Relaxed structures: Pm-3m KNiF3(100) on Fd-3m ZnAl2O4(100)

1 cell of KNiF3(100) on 1 of ZnAl2O4(100), with [01-1] along [011]; the film is strained by +1.4% and +1.4% in the plane and −0.5% along its normal. The learned potential PET-MAD placed the film on the substrate, for up to three pairs of terminations. DFT then relaxed up to 6 Å on each side of the interface, with the rest of the substrate held and the rest of the film rigid, and the same atoms of each slab alone.

The interface (18 Al, 30 F, 10 K, 10 Ni, 36 O and 9 Zn atoms), relaxed in r2SCAN+rVV10:
113
Lattice="5.7 0 0 0 5.7 0 0 0 51.84" pbc="T T F"
O 1.222 3.282 6.819
O 4.199 5.044 7.31
Al 5.586 4.091 7.399
Zn 2.373 2.898 8.206
Al 4.188 5.674 9.032
O 5.65 1.139 9.113
O 2.756 1.27 9.239
O 0.074 4.367 9.174
O 2.735 4.435 9.4
Al 1.321 0.015 9.459
Zn 5.686 2.701 10.241
O 4.08 0.008 11.102
O 1.575 0.033 11.247
Al 2.866 1.433 11.265
Al 2.852 4.278 11.265
O 1.579 2.838 11.373
O 4.114 2.848 11.365
Zn 5.621 0 12.279
O 2.85 1.587 13.164
O 2.85 4.113 13.164
Al 1.425 2.85 13.278
Al 4.275 2.85 13.278
O 0 1.587 13.393
O 0 4.113 13.393
Zn 2.85 0 14.286
O 1.263 2.85 15.179
O 4.437 2.85 15.179
Al 0 1.425 15.293
Al 0 4.275 15.293
O 1.263 0 15.408
O 4.437 0 15.408
Zn 2.85 2.85 16.301
O 0 1.263 17.194
O 0 4.437 17.194
Al 1.425 0 17.309
Al 4.275 0 17.309
O 2.85 1.263 17.423
O 2.85 4.437 17.423
Zn 0 2.85 18.316
O 1.587 0 19.209
O 4.113 0 19.209
Al 2.85 1.425 19.324
Al 2.85 4.275 19.324
O 1.587 2.85 19.438
O 4.113 2.85 19.438
Zn 5.699 5.63 20.321
O 2.851 1.581 21.234
O 2.849 4.113 21.242
Al 1.425 2.861 21.342
Al 4.276 2.854 21.33
O 0.01 1.576 21.358
O 5.699 4.085 21.489
Zn 2.907 5.691 22.385
Al 0.001 1.315 23.153
O 1.233 2.758 23.252
O 4.443 2.763 23.274
O 4.521 0 23.395
Al 5.621 4.232 23.509
O 1.285 5.678 23.537
Zn 2.852 2.518 24.311
O 0.204 4.327 25.34
Al 1.664 5.368 25.333
F 2.926 4.191 25.448
O 2.492 1.197 25.579
Ni 5.528 4.029 27.166
F 1.295 5.527 27.274
Ni 2.541 1.541 27.376
F 4.074 2.76 27.495
F 1.139 2.777 27.828
F 5.279 4.427 29.209
F 2.706 1.239 29.313
K 2.592 4.248 29.348
K 5.41 1.372 29.38
F 1.137 2.83 31.194
F 3.992 2.83 31.249
Ni 5.405 4.264 31.216
Ni 2.573 1.393 31.261
F 1.139 5.673 31.263
F 3.991 5.673 31.34
F 2.563 1.403 33.222
K 5.413 1.403 33.222
K 2.563 4.253 33.222
F 5.413 4.253 33.222
Ni 2.563 1.403 35.199
F 1.138 2.829 35.199
F 3.988 2.829 35.199
Ni 5.413 4.253 35.199
F 1.138 5.678 35.199
F 3.988 5.678 35.199
F 2.563 1.403 37.175
K 5.413 1.403 37.175
K 2.563 4.253 37.175
F 5.413 4.253 37.175
Ni 2.563 1.403 39.151
F 1.138 2.829 39.151
F 3.988 2.829 39.151
Ni 5.413 4.253 39.151
F 1.138 5.678 39.151
F 3.988 5.678 39.151
F 2.561 1.404 41.114
K 5.41 1.405 41.096
K 2.561 4.255 41.094
F 5.412 4.255 41.116
Ni 2.563 1.405 43.088
F 1.136 2.829 43.066
F 3.987 2.829 43.066
Ni 5.412 4.255 43.089
F 1.137 5.679 43.066
F 3.988 5.679 43.068
K 5.417 1.409 44.941
K 2.564 4.256 44.94
F 2.559 1.407 45.044
F 5.411 4.254 45.045

The strained slab of Pm-3m KNiF3(100) alone (30 F, 10 K and 10 Ni atoms), relaxed in r2SCAN+rVV10:
50
Lattice="5.7 0 0 0 5.7 0 0 0 32" pbc="T T F"
F 1.133 2.836 7.132
F 3.983 2.836 7.133
F 1.134 5.686 7.131
F 3.983 5.686 7.132
Ni 2.558 1.411 7.186
Ni 5.409 4.261 7.186
F 2.558 1.409 9.126
K 5.408 1.411 9.062
K 2.56 4.26 9.063
F 5.409 4.26 9.126
Ni 2.558 1.407 11.097
F 1.133 2.832 11.092
F 3.984 2.832 11.092
Ni 5.409 4.257 11.097
F 1.134 5.682 11.093
F 3.983 5.682 11.092
F 2.558 1.406 13.065
K 5.408 1.406 13.065
K 2.558 4.256 13.065
F 5.408 4.256 13.065
Ni 2.558 1.406 15.041
F 1.133 2.831 15.041
F 3.983 2.831 15.041
Ni 5.408 4.256 15.041
F 1.133 5.681 15.041
F 3.983 5.681 15.041
F 2.558 1.406 17.018
K 5.408 1.406 17.018
K 2.558 4.256 17.018
F 5.408 4.256 17.018
Ni 2.558 1.406 18.994
F 1.133 2.831 18.994
F 3.983 2.831 18.994
Ni 5.408 4.256 18.994
F 1.133 5.681 18.994
F 3.983 5.681 18.994
K 5.405 1.407 20.939
K 2.557 4.258 20.937
F 2.557 1.406 20.957
F 5.407 4.257 20.959
Ni 2.559 1.407 22.931
F 1.132 2.831 22.909
F 3.983 2.831 22.909
Ni 5.407 4.257 22.932
F 1.133 5.681 22.909
F 3.983 5.681 22.911
K 5.412 1.412 24.784
K 2.56 4.258 24.783
F 2.554 1.409 24.887
F 5.407 4.256 24.888

The interface (18 Al, 30 F, 10 K, 10 Ni, 36 O and 9 Zn atoms), relaxed in r2SCAN+rVV10:
113
Lattice="5.7 0 0 0 5.7 0 0 0 51.2" pbc="T T F"
O 1.256 3.025 6.615
O 4.094 4.468 7.124
Al 5.627 3.745 7.291
Zn 2.728 3.066 7.756
O 5.605 1.133 8.793
O 2.794 1.261 8.937
O 0.087 4.39 8.949
Al 4.187 5.598 8.852
Al 1.339 0.063 9.163
O 2.712 4.457 9.181
Zn 5.699 2.673 10
O 4.083 0.008 10.857
O 1.557 0.072 10.967
Al 2.865 1.448 10.982
Al 2.824 4.29 11.019
O 1.567 2.847 11.127
O 4.112 2.855 11.108
Zn 5.629 0.003 12.028
O 2.85 1.587 12.908
O 2.85 4.113 12.908
Al 1.425 2.85 13.023
Al 4.275 2.85 13.023
O 0 1.587 13.138
O 0 4.113 13.138
Zn 2.85 0 14.031
O 1.263 2.85 14.924
O 4.437 2.85 14.924
Al 0 1.425 15.038
Al 0 4.275 15.038
O 1.263 0 15.153
O 4.437 0 15.153
Zn 2.85 2.85 16.046
O 0 1.263 16.939
O 0 4.437 16.939
Al 1.425 0 17.053
Al 4.275 0 17.053
O 2.85 1.263 17.168
O 2.85 4.437 17.168
Zn 0 2.85 18.061
O 1.587 0 18.954
O 4.113 0 18.954
Al 2.85 1.425 19.069
Al 2.85 4.275 19.069
O 1.587 2.85 19.183
O 4.113 2.85 19.183
Zn 5.695 0.056 20.06
O 2.849 1.578 20.996
O 2.855 4.131 20.981
Al 4.262 2.829 21.093
Al 1.423 2.872 21.057
O 5.652 4.131 21.119
O 0.015 1.613 21.208
Zn 2.942 5.694 22.191
O 1.247 2.966 22.889
Al 5.649 4.372 22.932
O 4.463 2.884 23.099
O 4.577 0.101 23.198
Al 0.094 1.477 23.163
O 1.281 5.624 23.31
Zn 2.741 2.888 24.141
O 1.276 1.709 25.019
O 2.937 4.474 25.127
Al 1.683 5.673 25.165
F 0.191 5.151 25.962
Ni 3.807 4.436 26.807
F 2.442 0.453 26.915
Ni 1.02 2.014 26.896
F 4.976 2.853 26.881
F 2.343 3.293 27.464
F 4.103 4.808 28.789
F 0.816 1.71 28.853
K 3.825 1.789 28.945
K 0.989 4.756 28.932
F 2.438 0.411 30.807
Ni 1 1.842 30.813
F 2.441 3.275 30.758
F 5.292 3.272 30.834
Ni 3.884 4.697 30.789
F 5.287 0.421 30.912
F 1.017 1.846 32.784
K 3.867 1.846 32.784
K 1.017 4.696 32.784
F 3.867 4.696 32.784
F 2.442 0.421 34.76
F 5.292 0.421 34.76
Ni 1.017 1.846 34.76
F 2.442 3.271 34.76
F 5.292 3.271 34.76
Ni 3.867 4.696 34.76
F 1.017 1.846 36.736
K 3.867 1.846 36.736
K 1.017 4.696 36.736
F 3.867 4.696 36.736
F 2.442 0.421 38.713
F 5.292 0.421 38.713
Ni 1.017 1.846 38.713
F 2.442 3.271 38.713
F 5.292 3.271 38.713
Ni 3.867 4.696 38.713
F 1.016 1.847 40.678
K 3.865 1.848 40.656
K 1.014 4.697 40.658
F 3.866 4.696 40.676
F 2.44 0.421 42.628
F 5.292 0.421 42.628
F 2.442 3.271 42.628
F 5.292 3.271 42.63
Ni 3.868 4.697 42.65
Ni 1.016 1.847 42.651
K 3.869 1.848 44.502
K 1.021 4.702 44.503
F 1.016 1.846 44.607
F 3.863 4.699 44.606

The interface (18 Al, 30 F, 10 K, 10 Ni, 36 O and 9 Zn atoms), relaxed in r2SCAN+rVV10:
113
Lattice="5.7 0 0 0 5.7 0 0 0 51.84" pbc="T T F"
O 1.222 3.282 6.737
O 4.199 5.044 7.229
Al 5.586 4.091 7.318
Zn 2.373 2.898 8.125
O 5.65 1.139 9.031
Al 4.188 5.674 8.951
O 0.074 4.367 9.092
O 2.756 1.27 9.158
O 2.735 4.435 9.318
Al 1.321 0.015 9.378
Zn 5.686 2.701 10.16
O 4.08 0.008 11.021
O 1.575 0.033 11.165
Al 2.866 1.433 11.183
Al 2.852 4.278 11.184
O 1.579 2.838 11.291
O 4.114 2.848 11.283
Zn 5.621 0 12.197
O 2.85 1.587 13.082
O 2.85 4.113 13.082
Al 1.425 2.85 13.197
Al 4.275 2.85 13.197
O 0 1.587 13.311
O 0 4.113 13.311
Zn 2.85 0 14.204
O 1.263 2.85 15.097
O 4.437 2.85 15.097
Al 0 1.425 15.212
Al 0 4.275 15.212
O 1.263 0 15.326
O 4.437 0 15.326
Zn 2.85 2.85 16.22
O 0 1.263 17.113
O 0 4.437 17.113
Al 1.425 0 17.227
Al 4.275 0 17.227
O 2.85 1.263 17.342
O 2.85 4.437 17.342
Zn 0 2.85 18.235
O 1.587 0 19.128
O 4.113 0 19.128
Al 2.85 1.425 19.242
Al 2.85 4.275 19.242
O 1.587 2.85 19.357
O 4.113 2.85 19.357
Zn 5.698 5.624 20.238
O 2.858 1.572 21.153
O 2.853 4.117 21.159
O 5.693 1.579 21.262
Al 1.431 2.855 21.254
Al 4.274 2.861 21.251
O 0.003 4.087 21.417
Zn 2.914 5.673 22.331
Al 0.001 1.32 23.047
O 1.276 2.74 23.127
O 4.444 2.761 23.211
Al 0.004 4.216 23.448
O 4.529 5.689 23.37
O 1.278 0.045 23.458
Zn 2.876 2.264 24.186
O 0.392 4.189 25.208
Al 1.377 5.579 25.393
O 2.456 1.184 25.593
F 1.129 5.569 27.228
K 1.161 2.791 27.406
F 4.06 2.921 27.357
K 4.101 5.661 27.39
F 2.613 1.37 29.271
F 5.48 1.373 29.274
Ni 4.042 2.826 29.266
F 2.606 4.259 29.308
Ni 1.197 5.662 29.304
F 5.485 4.256 29.351
K 1.197 2.814 31.272
F 4.038 2.797 31.259
F 1.204 5.687 31.271
K 4.045 5.669 31.273
F 2.621 1.391 33.239
F 5.471 1.391 33.239
Ni 4.046 2.816 33.239
F 2.621 4.241 33.239
F 5.471 4.241 33.239
Ni 1.196 5.666 33.239
K 1.196 2.816 35.215
F 4.046 2.816 35.215
F 1.196 5.666 35.215
K 4.046 5.666 35.215
F 2.621 1.391 37.191
F 5.471 1.391 37.191
Ni 4.046 2.816 37.191
F 2.621 4.241 37.191
F 5.471 4.241 37.191
Ni 1.196 5.666 37.191
K 1.196 2.816 39.167
F 4.046 2.816 39.167
F 1.196 5.666 39.167
K 4.046 5.666 39.167
F 2.621 1.392 41.135
F 5.47 1.391 41.135
Ni 4.047 2.817 41.125
F 2.62 4.241 41.136
F 5.472 4.241 41.134
Ni 1.196 5.667 41.125
K 1.197 2.819 43.15
F 4.044 2.817 43.087
F 1.196 5.667 43.089
K 4.048 5.672 43.148
Ni 4.048 2.819 45.011
Ni 1.196 5.668 45.012
F 2.621 1.394 45.117
F 5.47 1.392 45.12
F 2.619 4.242 45.119
F 5.471 4.245 45.118

The strained slab of Pm-3m KNiF3(100) alone (30 F, 10 K and 10 Ni atoms), relaxed in r2SCAN+rVV10:
50
Lattice="5.7 0 0 0 5.7 0 0 0 32" pbc="T T F"
F 4.045 2.819 7.091
F 1.195 5.669 7.091
K 1.196 2.819 7.236
K 4.046 5.669 7.236
F 2.621 1.393 9.083
F 5.471 1.393 9.082
Ni 4.046 2.818 9.051
F 2.621 4.243 9.082
F 5.471 4.243 9.083
Ni 1.196 5.668 9.051
F 4.046 2.818 11.036
F 1.196 5.668 11.036
K 1.197 2.818 11.061
K 4.047 5.668 11.061
F 2.623 1.392 13.007
F 5.473 1.392 13.007
Ni 4.048 2.817 13.007
F 2.623 4.242 13.007
F 5.473 4.242 13.007
Ni 1.198 5.667 13.007
K 1.198 2.817 14.983
F 4.048 2.817 14.983
F 1.198 5.667 14.983
K 4.048 5.667 14.983
F 2.623 1.392 16.959
F 5.473 1.392 16.959
Ni 4.048 2.817 16.959
F 2.623 4.242 16.959
F 5.473 4.242 16.959
Ni 1.198 5.667 16.959
K 1.198 2.817 18.935
F 4.048 2.817 18.935
F 1.198 5.667 18.935
K 4.048 5.667 18.935
F 2.622 1.393 20.902
F 5.471 1.391 20.903
Ni 4.049 2.817 20.892
F 2.622 4.242 20.903
F 5.473 4.241 20.901
Ni 1.198 5.667 20.893
K 1.199 2.82 22.918
F 4.046 2.817 22.855
F 1.198 5.668 22.856
K 4.049 5.672 22.915
Ni 4.049 2.82 24.778
Ni 1.198 5.669 24.779
F 2.622 1.394 24.885
F 5.472 1.392 24.887
F 2.621 4.243 24.887
F 5.472 4.245 24.885
